Relaxed crystal structures

NiV2O4(SeO3)2 (P-1), relaxed in r2SCAN+U:
{"group": "P-1", "cell": {"a": 4.874, "b": 6.298, "c": 6.603, "alpha": 87.41, "beta": 67.82, "gamma": 73.39}, "sites": [["Ni", "1a", 0, 0, 0], ["V", "2i", 0.347, 0.8871, 0.3653], ["Se", "2i", 0.3475, 0.3792, 0.2468], ["O", "2i", 0.0377, 0.0162, 0.298], ["O", "2i", 0.2975, 0.6067, 0.4084], ["O", "2i", 0.2873, 0.6774, 0.9303], ["O", "2i", 0.3558, 0.1429, 0.865], ["O", "2i", 0.3902, 0.1809, 0.4408]]}

NiNb2Te2O10 (P-1), relaxed in r2SCAN+U:
{"group": "P-1", "cell": {"a": 4.976, "b": 6.621, "c": 6.582, "alpha": 83.35, "beta": 68.72, "gamma": 71.04}, "sites": [["Ni", "1a", 0, 0, 0], ["Nb", "2i", 0.3535, 0.8713, 0.3813], ["Te", "2i", 0.2761, 0.4044, 0.2078], ["O", "2i", 0.019, 0.0345, 0.2995], ["O", "2i", 0.2801, 0.5975, 0.4005], ["O", "2i", 0.3072, 0.6721, 0.9693], ["O", "2i", 0.326, 0.1546, 0.8681], ["O", "2i", 0.3967, 0.1794, 0.4153]]}

NiV2O4(SO3)2 (P-1), relaxed in r2SCAN+U:
{"group": "P-1", "cell": {"a": 4.906, "b": 6.16, "c": 6.61, "alpha": 88.17, "beta": 66.84, "gamma": 73.66}, "sites": [["Ni", "1a", 0, 0, 0], ["V", "2i", 0.3442, 0.8844, 0.3655], ["S", "2i", 0.3746, 0.3702, 0.2613], ["O", "2i", 0.0362, 0.0094, 0.2999], ["O", "2i", 0.3054, 0.5923, 0.4015], ["O", "2i", 0.3004, 0.6784, 0.9065], ["O", "2i", 0.3547, 0.1451, 0.8642], ["O", "2i", 0.3925, 0.1893, 0.4401]]}

NiNb2O4(SeO3)2 (P-1), relaxed in r2SCAN+U:
{"group": "P-1", "cell": {"a": 5.052, "b": 6.641, "c": 6.692, "alpha": 86.86, "beta": 67, "gamma": 72.5}, "sites": [["Ni", "1a", 0, 0, 0], ["Nb", "2i", 0.3464, 0.8708, 0.3713], ["Se", "2i", 0.3492, 0.3669, 0.2378], ["O", "2i", 0.0163, 0.0218, 0.3047], ["O", "2i", 0.3088, 0.5862, 0.3904], ["O", "2i", 0.2977, 0.6899, 0.9415], ["O", "2i", 0.3381, 0.1343, 0.8719], ["O", "2i", 0.3861, 0.1854, 0.4364]]}

NiNb2O4(SO3)2 (P-1), relaxed in r2SCAN+U:
{"group": "P-1", "cell": {"a": 5.103, "b": 6.508, "c": 6.73, "alpha": 87.27, "beta": 65.81, "gamma": 72.76}, "sites": [["Ni", "1a", 0, 0, 0], ["Nb", "2i", 0.3456, 0.8692, 0.3696], ["S", "2i", 0.3749, 0.3599, 0.2529], ["O", "2i", 0.0179, 0.0125, 0.305], ["O", "2i", 0.322, 0.5727, 0.3837], ["O", "2i", 0.3118, 0.6927, 0.9188], ["O", "2i", 0.3356, 0.1358, 0.8713], ["O", "2i", 0.3901, 0.1935, 0.4353]]}
